Relaxed point defects in Ba2InNbO6 (Fm-3m)

Each is one defect in a periodic cell, named by the atoms that it adds and removes. Nearby atoms may have rearranged, and its site needn't be the most stable one. Unless it was free, the lattice is the bulk crystal's, which may come from another functional.

One interstitial H atom (Ba12HIn6Nb6O36, charge +1), loosely relaxed in r2SCAN:
61
Lattice="8.3067 4.1534 -4.1534 4.1534 -8.3067 -4.1534 -4.1534 -4.1534 -8.3067" pbc="T T T"
Ba 6.231 -6.209 -14.516
In 4.164 -8.29 -12.457
O 6.306 -8.225 -12.478
O 8.406 -6.296 -12.455
O 4.056 -6.134 -12.46
Nb 4.183 -4.127 -12.457
O 4.365 -2.112 -12.454
O 2.014 -8.399 -12.427
O 6.166 -4.275 -12.428
O -0.022 -8.289 -10.459
Ba 2.082 -10.369 -10.35
Ba 2.114 -6.238 -10.431
Ba 6.239 -6.231 -10.388
O 4.134 -4.13 -10.447
Ba 2.115 -2.047 -10.396
O 4.182 -8.301 -10.31
O 0.06 -4.133 -10.285
O 8.331 -4.126 -10.304
Ba 6.236 -2.12 -10.261
O 4.18 0.009 -10.31
In -0.009 -8.272 -8.305
Nb 4.153 -8.287 -8.304
O 2.14 -8.162 -8.34
O 4.264 -6.294 -8.307
O -0.257 -6.089 -8.312
O 8.208 -6.149 -8.305
H -2.009 -5.017 -8.313
O 2.061 -4.298 -8.263
O 10.295 -4.261 -8.276
In 4.205 -4.15 -8.297
Nb 8.306 -4.155 -8.293
O -2.058 -4.059 -8.339
Nb 0.181 -4.13 -8.299
O 6.318 -4.061 -8.305
In 12.367 -4.135 -8.302
O 0.072 -2.17 -8.301
O 8.402 -2.147 -8.291
O 4.056 -2.003 -8.296
O 6.161 -0.092 -8.285
Nb 4.16 0.016 -8.304
O 4.114 -8.291 -6.299
O 8.291 -4.161 -6.292
O -0.019 -4.148 -6.323
O 4.138 0.01 -6.299
Ba 2.091 -6.246 -6.187
Ba 6.244 -6.226 -6.248
O 4.196 -4.155 -6.155
Ba 6.247 -2.051 -6.209
Ba 2.115 -2.029 -6.195
O 8.346 0.028 -6.155
Ba 6.229 2.08 -6.25
Nb 4.175 -4.152 -4.16
In 0.004 -4.148 -4.16
O 2.159 -4.067 -4.2
O 4.255 -2.139 -4.156
O -0.095 -1.99 -4.158
O 6.33 0.153 -4.172
O 4.081 -6.156 -4.149
O 2.008 -0.083 -4.115
In 4.177 0.016 -4.145
Ba 2.081 -2.132 -2.21

One interstitial H atom (Ba12HIn6Nb6O36, charge -1), loosely relaxed in r2SCAN:
61
Lattice="8.3067 4.1534 -4.1534 4.1534 -8.3067 -4.1534 -4.1534 -4.1534 -8.3067" pbc="T T T"
Ba 6.24 -6.245 -14.509
O 2.001 -8.302 -12.472
O 4.089 -6.197 -12.481
O 6.122 -4.348 -12.477
Nb 4.163 -4.177 -12.454
In 4.168 -8.353 -12.45
O 6.325 -8.305 -12.424
O 8.33 -6.285 -12.42
O 4.189 -2.178 -12.423
In 4.194 -0.021 -12.436
Ba 2.116 -6.277 -10.471
Ba 2.105 -10.416 -10.41
O 0.057 -8.335 -10.45
Ba 6.237 -6.227 -10.361
O 4.17 -4.198 -10.448
Ba 2.079 -2.061 -10.389
Ba 6.219 -2.061 -10.353
O 4.17 -8.259 -10.293
O 0.088 -4.234 -10.283
O 8.298 -4.153 -10.284
O 4.128 0.017 -10.29
In -0.02 -8.271 -8.297
O 2.137 -8.264 -8.272
Nb 4.134 -8.278 -8.29
O 4.107 -6.281 -8.272
O -0.597 -6.242 -8.312
O 8.322 -6.17 -8.279
H 1.365 -5.524 -8.303
Nb 0.106 -4.265 -8.288
O 6.303 -4.182 -8.278
Nb 8.298 -4.166 -8.286
O 10.32 -4.163 -8.319
O -1.992 -4.052 -8.27
In 4.118 -4.128 -8.285
O 2.081 -3.563 -8.3
O -0.096 -2.161 -8.265
O 4.311 -1.956 -8.264
Nb 4.176 0.016 -8.283
O 6.188 0.073 -8.331
O 8.305 -2.161 -8.245
O 4.149 -8.351 -6.285
O 0.117 -4.281 -6.291
O 8.338 -4.178 -6.287
O 4.176 0.016 -6.277
Ba 6.264 -6.264 -6.158
Ba 6.239 -2.089 -6.217
Ba 2.069 -2.049 -6.209
O 8.283 0.025 -6.155
Ba 6.224 2.078 -6.228
Ba 2.128 -6.278 -6.11
O 4.148 -4.167 -6.133
O 4.14 -2.154 -4.152
O -0.011 -1.984 -4.204
O 6.304 -0.015 -4.152
O 4.131 -6.164 -4.15
In 0.012 -4.151 -4.147
O 2.152 -4.161 -4.088
Nb 4.154 -4.157 -4.138
In 4.157 -0.008 -4.128
O 1.998 0.05 -4.097
Ba 2.05 -2.068 -2.082

One interstitial H atom (Ba12HIn6Nb6O36, atomic moments summing to 0.9 μB), loosely relaxed in r2SCAN:
61
Lattice="8.3067 4.1534 -4.1534 4.1534 -8.3067 -4.1534 -4.1534 -4.1534 -8.3067" pbc="T T T"
Ba 6.233 -6.204 -14.538
In 4.171 -8.271 -12.45
O 6.331 -8.123 -12.477
O 8.473 -6.284 -12.457
O 3.992 -6.133 -12.455
Nb 4.178 -4.132 -12.456
O 4.378 -2.129 -12.459
O 2.01 -8.422 -12.424
O 6.151 -4.355 -12.445
O -0.025 -8.317 -10.47
O 4.159 -4.132 -10.455
Ba 2.107 -10.355 -10.37
Ba 2.09 -6.216 -10.384
Ba 6.238 -6.228 -10.374
O 4.186 -8.268 -10.297
O 8.327 -4.153 -10.297
O 0.029 -4.137 -10.307
Ba 2.085 -2.075 -10.344
Ba 6.239 -2.121 -10.271
O 4.181 0.016 -10.309
In -0.008 -8.277 -8.309
Nb 4.164 -8.279 -8.3
O 2.156 -8.137 -8.336
O 4.343 -6.3 -8.289
O -0.36 -6.182 -8.313
O 8.158 -6.147 -8.292
H -1.973 -5.043 -8.317
O 2.119 -4.357 -8.267
O 10.285 -4.316 -8.265
Nb 8.302 -4.152 -8.292
O -2.095 -4.079 -8.333
Nb 0.115 -4.129 -8.303
In 4.192 -4.145 -8.294
In 12.354 -4.148 -8.304
O 6.315 -4.014 -8.301
O 0.181 -2.054 -8.296
O 8.439 -2.147 -8.309
O 4.049 -1.976 -8.297
O 6.168 -0.109 -8.28
Nb 4.163 0.029 -8.305
O 4.115 -8.3 -6.296
O -0.037 -4.135 -6.305
O 8.291 -4.125 -6.297
O 4.144 0.02 -6.299
Ba 6.236 2.089 -6.253
Ba 2.079 -6.219 -6.234
Ba 6.263 -6.224 -6.221
Ba 6.242 -2.053 -6.212
Ba 2.09 -2.045 -6.238
O 8.338 0.017 -6.161
O 4.22 -4.145 -6.148
O 4.047 -6.162 -4.163
Nb 4.181 -4.154 -4.162
In 0.006 -4.145 -4.163
O 2.163 -4.04 -4.21
O 4.286 -2.147 -4.151
O -0.122 -1.986 -4.159
O 6.321 0.182 -4.17
O 2.012 -0.136 -4.123
In 4.167 0.011 -4.146
Ba 2.085 -2.143 -2.203
